Relaxed surfaces of PtAg2 (Cmcm)

Miller indices refer to the conventional cell with roughly a = 4.0 Å, b = 12.1 Å, c = 4.0 Å. A slab's termination, or an adsorbate's site, needn't be the most stable one. Unless it was free, the lattice is the bulk crystal's, which may come from another functional.

A (131) slab (16 Ag and 8 Pt atoms), relaxed in r2SCAN:
24
Lattice="5.759 0 0 1.3375 7.3628 0 0 0 21.4513" pbc="T T F"
Ag 2.173 0.379 7.167
Ag 0.688 2.833 7.193
Ag 3.625 2.851 7.202
Ag 2.108 5.294 7.196
Pt 5.046 0.35 7.288
Pt 5.005 5.372 7.353
Ag 0.781 1.144 9.538
Pt 2.172 3.628 9.547
Ag 3.641 1.147 9.559
Ag 5.071 3.593 9.568
Pt 3.568 6.008 9.552
Ag 6.487 6.053 9.608
Ag 2.22 1.919 11.843
Pt 5.138 1.964 11.899
Pt 6.534 4.344 11.904
Ag 3.636 4.379 11.883
Ag 2.166 6.828 11.913
Ag 5.066 6.825 11.892
Pt 3.702 2.6 14.099
Pt 2.323 0.26 14.163
Ag 5.081 5.122 14.249
Ag 5.196 0.231 14.284
Ag 0.84 2.678 14.255
Ag 2.26 5.139 14.258

A (131) slab with O added as an adsorbate (32 Ag, 1 O and 16 Pt atoms), relaxed in r2SCAN with the first 24 atoms held:
49
Lattice="-4.4215 7.3628 0 -7.0966 -7.3628 0 0 0 21.4513" pbc="T T F"
Ag -6.409 -4.529 5.943
Ag -4.989 -2.068 5.946
Ag -9.345 0.379 5.917
Ag -3.586 0.379 5.917
Ag -5.071 2.833 5.943
Ag -3.651 5.294 5.946
Pt -6.472 0.35 6.038
Pt -0.713 0.35 6.038
Ag -7.893 2.851 5.952
Ag -2.134 2.851 5.952
Pt -7.851 -1.991 6.103
Pt -2.092 -1.991 6.103
Ag -6.315 -6.218 8.288
Ag -7.785 -3.769 8.318
Pt -4.924 -3.735 8.297
Pt -9.287 -1.355 8.302
Pt -3.528 -1.355 8.302
Ag -7.877 1.147 8.309
Ag -4.978 1.144 8.288
Ag -2.118 1.147 8.309
Ag -6.447 3.593 8.318
Pt -3.587 3.628 8.297
Ag -6.369 -1.31 8.358
Ag -5.031 6.053 8.358
Ag -9.211 -2.984 10.629
Ag -3.452 -2.99 10.63
Ag -4.925 -0.541 10.647
Ag -2.026 -0.543 10.633
Ag -9.289 1.921 10.626
Ag -3.539 1.911 10.581
Pt -4.984 4.331 10.639
Pt -7.7 -5.41 10.652
Pt -6.311 -3.032 10.654
Ag -10.681 -0.54 10.667
Ag -7.796 -0.526 10.658
Pt -6.396 1.965 10.673
Pt -2.075 2.572 12.836
Pt -3.433 0.242 12.906
Pt -7.735 2.603 12.915
Ag -7.778 -2.274 12.979
Ag -4.838 -2.232 12.991
Pt -9.215 0.127 13.016
Ag -6.261 0.188 13.025
Ag -0.596 0.191 13.031
Ag -4.89 2.667 13
Ag -6.436 5.104 12.986
Ag -3.508 5.094 12.994
Ag -6.362 -4.669 13.058
O -8.991 1.718 14.148

A (131) slab with O added as an adsorbate (32 Ag, 1 O and 16 Pt atoms), relaxed in r2SCAN with the first 24 atoms held:
49
Lattice="-4.4215 7.3628 0 -7.0966 -7.3628 0 0 0 21.4513" pbc="T T F"
Ag -6.409 -4.529 5.943
Ag -4.989 -2.068 5.946
Ag -9.345 0.379 5.917
Ag -3.586 0.379 5.917
Ag -5.071 2.833 5.943
Ag -3.651 5.294 5.946
Pt -6.472 0.35 6.038
Pt -0.713 0.35 6.038
Ag -7.893 2.851 5.952
Ag -2.134 2.851 5.952
Pt -7.851 -1.991 6.103
Pt -2.092 -1.991 6.103
Ag -6.315 -6.218 8.288
Ag -7.785 -3.769 8.318
Pt -4.924 -3.735 8.297
Pt -9.287 -1.355 8.302
Pt -3.528 -1.355 8.302
Ag -7.877 1.147 8.309
Ag -4.978 1.144 8.288
Ag -2.118 1.147 8.309
Ag -6.447 3.593 8.318
Pt -3.587 3.628 8.297
Ag -6.369 -1.31 8.358
Ag -5.031 6.053 8.358
Ag -9.209 -2.988 10.631
Pt -6.322 -3.027 10.647
Ag -3.447 -2.992 10.626
Ag -7.792 -0.54 10.629
Ag -9.295 1.912 10.582
Pt -6.358 1.947 10.643
Ag -3.518 1.91 10.62
Pt -4.964 4.334 10.644
Pt -7.734 -5.408 10.661
Ag -10.695 -0.534 10.668
Ag -4.928 -0.544 10.659
Ag -2.029 -0.534 10.676
Pt -7.806 2.575 12.833
Pt -9.177 0.254 12.911
Pt -2.002 2.7 12.912
Ag -6.218 -4.689 12.99
Ag -4.838 -2.265 12.99
Ag -7.757 -2.222 12.983
Ag -6.343 0.209 13.028
Pt -3.528 0.16 12.992
Ag -4.946 2.688 12.992
Ag -6.419 5.087 12.984
Ag -3.487 5.142 12.993
Ag -0.469 0.191 13.097
O -2.321 1.191 14.132

A (131) slab with O added as an adsorbate (32 Ag, 1 O and 16 Pt atoms), relaxed in r2SCAN with the first 24 atoms held:
49
Lattice="-4.4215 7.3628 0 -7.0966 -7.3628 0 0 0 21.4513" pbc="T T F"
Ag -6.409 -4.529 5.943
Ag -4.989 -2.068 5.946
Ag -9.345 0.379 5.917
Ag -3.586 0.379 5.917
Ag -5.071 2.833 5.943
Ag -3.651 5.294 5.946
Pt -6.472 0.35 6.038
Pt -0.713 0.35 6.038
Ag -7.893 2.851 5.952
Ag -2.134 2.851 5.952
Pt -7.851 -1.991 6.103
Pt -2.092 -1.991 6.103
Ag -6.315 -6.218 8.288
Ag -7.785 -3.769 8.318
Pt -4.924 -3.735 8.297
Pt -9.287 -1.355 8.302
Pt -3.528 -1.355 8.302
Ag -7.877 1.147 8.309
Ag -4.978 1.144 8.288
Ag -2.118 1.147 8.309
Ag -6.447 3.593 8.318
Pt -3.587 3.628 8.297
Ag -6.369 -1.31 8.358
Ag -5.031 6.053 8.358
Pt -7.706 -5.403 10.636
Ag -9.206 -2.975 10.626
Ag -3.457 -2.975 10.618
Ag -2.019 -0.538 10.638
Ag -9.296 1.921 10.604
Ag -3.539 1.914 10.581
Pt -6.375 1.964 10.635
Pt -6.322 -3.017 10.663
Ag -10.667 -0.511 10.687
Ag -7.801 -0.519 10.683
Ag -4.932 -0.534 10.654
Pt -4.961 4.351 10.659
Pt -7.801 2.646 12.812
Pt -2.055 2.588 12.809
Pt -3.435 0.258 12.908
Ag -6.249 -4.662 12.998
Ag -7.705 -2.274 12.992
Ag -4.819 -2.213 13.004
Ag -6.276 0.252 13.036
Ag -0.582 0.263 13.03
Ag -4.923 2.67 13
Ag -6.447 5.148 12.986
Ag -3.597 5.101 12.984
Pt -9.139 0.39 13.095
O -9.243 -1.184 14.189

A (131) slab with OH added as an adsorbate (32 Ag, 1 H, 1 O and 16 Pt atoms), relaxed in r2SCAN with the first 24 atoms held:
50
Lattice="-4.4215 7.3628 0 -7.0966 -7.3628 0 0 0 21.4513" pbc="T T F"
Ag -6.409 -4.529 5.943
Ag -4.989 -2.068 5.946
Ag -9.345 0.379 5.917
Ag -3.586 0.379 5.917
Ag -5.071 2.833 5.943
Ag -3.651 5.294 5.946
Pt -6.472 0.35 6.038
Pt -0.713 0.35 6.038
Ag -7.893 2.851 5.952
Ag -2.134 2.851 5.952
Pt -7.851 -1.991 6.103
Pt -2.092 -1.991 6.103
Ag -6.315 -6.218 8.288
Ag -7.785 -3.769 8.318
Pt -4.924 -3.735 8.297
Pt -9.287 -1.355 8.302
Pt -3.528 -1.355 8.302
Ag -7.877 1.147 8.309
Ag -4.978 1.144 8.288
Ag -2.118 1.147 8.309
Ag -6.447 3.593 8.318
Pt -3.587 3.628 8.297
Ag -6.369 -1.31 8.358
Ag -5.031 6.053 8.358
Ag -9.22 -2.981 10.627
Ag -3.474 -2.974 10.643
Ag -7.781 -0.529 10.629
Ag -2.031 -0.533 10.633
Ag -9.291 1.929 10.61
Ag -3.537 1.929 10.585
Pt -4.997 4.338 10.644
Pt -7.695 -5.392 10.665
Pt -6.315 -3.011 10.657
Ag -10.693 -0.534 10.653
Ag -4.93 -0.518 10.657
Pt -6.402 1.987 10.703
Pt -2.066 2.619 12.847
Pt -9.196 0.233 12.882
Pt -3.424 0.287 12.901
Pt -7.758 2.576 12.888
Ag -6.326 -4.682 13.043
Ag -7.79 -2.224 12.981
Ag -4.853 -2.145 13.018
Ag -6.308 0.226 13.038
Ag -0.573 0.229 13.028
Ag -4.892 2.691 13.018
Ag -6.428 5.138 12.982
Ag -3.505 5.149 13.004
O -4.507 -4.193 14.497
H -8.901 2.499 15.19
